Relaxed surfaces of LaAlO3 (R-3c)

Miller indices refer to the conventional cell with roughly a = 5.3 Å, c = 13.1 Å. A slab's termination, or an adsorbate's site, needn't be the most stable one. Unless it was free, the lattice is the bulk crystal's, which may come from another functional.

A (11-20) slab (12 Al, 12 La and 36 O atoms), relaxed in r2SCAN+rVV10 with the first 24 atoms held:
60
Lattice="5.3424 0 0 -0.0193 7.5621 0 0 0 31.5454" pbc="T T F"
O 1.26 0.107 13.021
O 4.073 3.675 13.021
O 3.931 0.107 13.172
O 1.401 3.675 13.172
O -0.015 5.672 14.284
Al 0 0 14.435
La 2.666 1.891 14.435
Al -0.01 3.781 14.435
La 2.657 5.672 14.435
O -0.005 1.891 14.586
O 3.922 3.888 15.697
O 1.392 7.456 15.697
O 1.25 3.888 15.848
O 4.063 7.456 15.848
O 2.666 1.891 16.96
Al 2.671 0 17.111
La -0.005 1.891 17.111
Al 2.662 3.781 17.111
La -0.015 5.672 17.111
O 2.657 5.672 17.262
O 1.26 0.107 18.373
O 4.073 3.675 18.373
O 3.931 0.107 18.524
O 1.401 3.675 18.524
O 3.667 0.021 8.052
O 1.665 3.76 8.052
La 2.666 1.891 9.017
O -0.015 5.672 8.956
La 2.657 5.672 8.97
O -0.005 1.891 9.094
Al 0.209 3.801 9.145
Al 5.104 7.542 9.145
O 3.904 3.837 10.176
O 1.41 7.506 10.176
O 1.19 3.85 10.64
O 4.123 7.493 10.64
O 2.666 1.891 11.613
Al 2.676 0.011 11.75
Al 2.657 3.77 11.75
La -0.005 1.891 11.757
La -0.015 5.672 11.769
O 2.657 5.672 11.861
O -0.015 5.672 19.684
Al 0.005 0.011 19.796
La 2.666 1.891 19.789
Al 5.328 3.77 19.796
La 2.657 5.672 19.777
O -0.005 1.891 19.932
O 3.861 3.85 20.905
O 1.452 7.493 20.905
O 1.233 3.837 21.369
O 4.081 7.506 21.369
Al 2.88 3.801 22.401
Al 2.433 7.542 22.401
La -0.005 1.891 22.528
O 2.666 1.891 22.451
La -0.015 5.672 22.575
O 2.657 5.672 22.59
O 0.996 0.021 23.493
O 4.337 3.76 23.493

A (10-14) slab (12 Al, 12 La and 36 O atoms), relaxed in r2SCAN+rVV10 with the first 24 atoms held:
60
Lattice="5.3521 0 0 0 7.5622 0 0 0 31.5166" pbc="T T F"
O 1.263 0.083 13.012
O 4.089 3.864 13.012
O 1.413 3.65 13.162
O 3.939 7.431 13.162
La 2.676 1.863 14.423
O 5.201 1.863 14.423
Al 0 3.754 14.423
O 0.151 5.644 14.423
La 2.676 5.644 14.423
Al 0 7.535 14.423
O 1.413 0.076 15.683
O 3.939 3.857 15.683
O 1.263 3.644 15.834
O 4.089 7.425 15.834
La 0 1.856 17.094
O 2.827 1.856 17.094
Al 2.676 3.747 17.094
La 0 5.637 17.094
O 2.525 5.637 17.094
Al 2.676 7.528 17.094
O 1.263 0.069 18.354
O 4.089 3.85 18.354
O 1.413 3.637 18.505
O 3.939 7.418 18.505
O 1.68 3.757 8.05
O 3.672 7.538 8.05
La 2.683 1.891 8.996
O 5.307 1.885 9.025
O 0.045 5.666 9.025
La 2.669 5.672 8.996
Al 0.219 3.768 9.14
Al 5.133 7.549 9.14
O 1.431 0.036 10.169
O 3.921 3.818 10.169
O 1.201 3.711 10.634
O 4.151 7.492 10.634
O 2.787 1.875 11.73
Al 2.671 3.764 11.742
O 2.565 5.656 11.73
Al 2.681 7.545 11.742
La 5.349 1.877 11.759
La 0.004 5.658 11.759
La 2.68 1.843 19.757
O 5.241 1.845 19.786
Al 5.347 3.737 19.775
O 0.111 5.626 19.786
La 2.673 5.624 19.757
Al 0.005 7.518 19.775
O 1.475 0.009 20.882
O 3.877 3.79 20.882
O 1.245 3.683 21.348
O 4.107 7.464 21.348
Al 2.895 3.733 22.377
Al 2.457 7.514 22.377
O 2.721 1.834 22.491
La 5.345 1.829 22.52
La 0.007 5.61 22.52
O 2.631 5.616 22.491
O 4.356 3.744 23.467
O 0.996 7.525 23.467
